Relaxed structures from a DFT study of the step AlCl3 → AlCl2* + Cl* on bare Ru(0001)

They can include metastable forms, forms that only their symmetry keeps from distorting, and reference structures, such as a clean host or a free molecule. Many lattices were held, and may come from another functional. Learned potentials proposed many of the starting structures, and made any amorphous part.

A slab (1 Al, 3 Cl and 64 Ru atoms), relaxed in r2SCAN+rVV10 with the first 32 atoms held:
68
Lattice="10.788 0 0 -5.394 9.3427 0 0 0 20" pbc="T T F"
Ru 0 1.557 4.75
Ru 2.697 1.557 4.75
Ru 5.394 1.557 4.75
Ru 8.091 1.557 4.75
Ru -1.348 3.893 4.75
Ru 1.349 3.893 4.75
Ru 4.046 3.893 4.75
Ru 6.743 3.893 4.75
Ru -2.697 6.229 4.75
Ru 0 6.229 4.75
Ru 2.697 6.229 4.75
Ru 5.394 6.229 4.75
Ru -4.045 8.564 4.75
Ru -1.348 8.564 4.75
Ru 1.349 8.564 4.75
Ru 4.046 8.564 4.75
Ru 1.349 0.779 6.876
Ru 4.045 0.779 6.876
Ru 6.743 0.779 6.876
Ru 9.44 0.779 6.876
Ru 0 3.114 6.876
Ru 2.697 3.114 6.876
Ru 5.394 3.114 6.876
Ru 8.091 3.114 6.876
Ru -1.348 5.45 6.876
Ru 1.349 5.45 6.876
Ru 4.046 5.45 6.876
Ru 6.743 5.45 6.876
Ru -2.697 7.786 6.876
Ru 0 7.786 6.876
Ru 2.697 7.786 6.876
Ru 5.394 7.786 6.876
Ru 2.696 1.548 8.981
Ru 8.096 1.544 9.003
Ru 0.012 1.554 8.983
Ru 5.407 1.555 9.001
Ru -1.338 3.884 8.975
Ru 1.351 3.886 9.008
Ru 4.059 3.896 8.979
Ru 6.749 3.887 9.001
Ru -2.696 6.234 9.005
Ru 0.014 6.231 9.011
Ru 2.708 6.221 9.009
Ru 5.398 6.23 9.008
Ru -4.038 8.549 9.009
Ru -1.334 8.551 9.009
Ru 1.351 8.559 9.006
Ru 4.053 8.558 9.011
Ru 4.041 0.787 11.047
Ru 6.739 0.763 11.049
Ru 9.45 0.779 11.047
Ru 2.756 3.092 11.048
Ru 5.357 3.091 11.047
Ru -1.365 5.447 11.046
Ru 4.059 5.443 11.043
Ru -0.008 7.814 11.048
Ru 2.723 7.803 11.046
Ru 5.388 7.796 11.049
Ru 1.351 0.775 11.056
Ru -0.013 3.07 11.054
Ru 8.105 3.112 11.063
Ru 6.743 5.444 11.067
Ru 1.357 5.467 11.097
Ru -2.685 7.826 11.05
Cl 8.076 4.678 12.988
Al 1.406 3.401 13.147
Cl 1.314 5.616 13.587
Cl 1.397 2.398 14.99

A slab (1 Al, 3 Cl and 64 Ru atoms), relaxed in rev-vdW-DF2 with the first 32 atoms held:
68
Lattice="10.788 0 0 -5.394 9.3427 0 0 0 20" pbc="T T F"
Ru 0 1.557 4.75
Ru 2.697 1.557 4.75
Ru 5.394 1.557 4.75
Ru 8.091 1.557 4.75
Ru -1.348 3.893 4.75
Ru 1.349 3.893 4.75
Ru 4.046 3.893 4.75
Ru 6.743 3.893 4.75
Ru -2.697 6.229 4.75
Ru 0 6.229 4.75
Ru 2.697 6.229 4.75
Ru 5.394 6.229 4.75
Ru -4.045 8.564 4.75
Ru -1.348 8.564 4.75
Ru 1.349 8.564 4.75
Ru 4.046 8.564 4.75
Ru 1.349 0.779 6.876
Ru 4.045 0.779 6.876
Ru 6.743 0.779 6.876
Ru 9.44 0.779 6.876
Ru 0 3.114 6.876
Ru 2.697 3.114 6.876
Ru 5.394 3.114 6.876
Ru 8.091 3.114 6.876
Ru -1.348 5.45 6.876
Ru 1.349 5.45 6.876
Ru 4.046 5.45 6.876
Ru 6.743 5.45 6.876
Ru -2.697 7.786 6.876
Ru 0 7.786 6.876
Ru 2.697 7.786 6.876
Ru 5.394 7.786 6.876
Ru 2.696 1.549 8.987
Ru 8.095 1.545 9.008
Ru 0.009 1.555 8.989
Ru 5.406 1.557 9.006
Ru -1.34 3.885 8.982
Ru 1.35 3.887 9.011
Ru 4.059 3.897 8.986
Ru 6.747 3.887 9.007
Ru -2.696 6.234 9.01
Ru 0.012 6.23 9.016
Ru 2.707 6.222 9.013
Ru 5.395 6.23 9.014
Ru -4.039 8.551 9.013
Ru -1.335 8.552 9.014
Ru 1.35 8.56 9.01
Ru 4.052 8.559 9.016
Ru 1.35 0.772 11.071
Ru 4.042 0.785 11.063
Ru 6.739 0.766 11.066
Ru 9.448 0.779 11.063
Ru -0.013 3.073 11.068
Ru 2.752 3.092 11.064
Ru 5.358 3.092 11.064
Ru 8.102 3.107 11.078
Ru 4.06 5.444 11.06
Ru 6.738 5.448 11.083
Ru -1.361 5.45 11.064
Ru 1.355 5.467 11.111
Ru -2.687 7.826 11.066
Ru -0.009 7.812 11.063
Ru 2.72 7.804 11.062
Ru 5.388 7.794 11.065
Cl 8.079 4.676 12.997
Al 1.398 3.365 13.181
Cl 1.313 5.608 13.596
Cl 1.391 2.37 15.043

A slab (1 Al, 3 Cl and 64 Ru atoms), relaxed in PBEsol with the first 32 atoms held:
68
Lattice="10.788 0 0 -5.394 9.3427 0 0 0 20" pbc="T T F"
Ru 0 1.557 4.75
Ru 2.697 1.557 4.75
Ru 5.394 1.557 4.75
Ru 8.091 1.557 4.75
Ru -1.348 3.893 4.75
Ru 1.349 3.893 4.75
Ru 4.046 3.893 4.75
Ru 6.743 3.893 4.75
Ru -2.697 6.229 4.75
Ru 0 6.229 4.75
Ru 2.697 6.229 4.75
Ru 5.394 6.229 4.75
Ru -4.045 8.564 4.75
Ru -1.348 8.564 4.75
Ru 1.349 8.564 4.75
Ru 4.046 8.564 4.75
Ru 1.349 0.779 6.876
Ru 4.045 0.779 6.876
Ru 6.743 0.779 6.876
Ru 9.44 0.779 6.876
Ru 0 3.114 6.876
Ru 2.697 3.114 6.876
Ru 5.394 3.114 6.876
Ru 8.091 3.114 6.876
Ru -1.348 5.45 6.876
Ru 1.349 5.45 6.876
Ru 4.046 5.45 6.876
Ru 6.743 5.45 6.876
Ru -2.697 7.786 6.876
Ru 0 7.786 6.876
Ru 2.697 7.786 6.876
Ru 5.394 7.786 6.876
Ru 2.696 1.547 8.964
Ru 8.095 1.545 8.983
Ru 0.011 1.554 8.965
Ru 5.407 1.556 8.981
Ru -1.338 3.884 8.959
Ru 1.35 3.887 8.988
Ru 4.06 3.897 8.962
Ru 6.747 3.886 8.981
Ru -2.695 6.234 8.985
Ru 0.014 6.23 8.991
Ru 2.708 6.221 8.99
Ru 5.397 6.23 8.986
Ru -4.039 8.55 8.989
Ru -1.334 8.552 8.988
Ru 1.351 8.56 8.986
Ru 4.053 8.559 8.991
Ru 1.351 0.775 11.02
Ru 4.043 0.786 11.01
Ru 6.739 0.762 11.012
Ru 9.45 0.779 11.01
Ru -0.012 3.07 11.021
Ru 2.755 3.09 11.01
Ru 5.355 3.092 11.012
Ru 8.104 3.116 11.028
Ru -1.368 5.447 11.015
Ru 4.06 5.442 11.009
Ru 6.743 5.444 11.032
Ru -2.685 7.828 11.014
Ru -0.008 7.815 11.013
Ru 2.723 7.807 11.01
Ru 5.386 7.796 11.012
Ru 1.358 5.469 11.062
Cl 8.073 4.677 12.9
Al 1.411 3.409 13.11
Cl 1.342 5.658 13.497
Cl 1.412 2.501 15.008
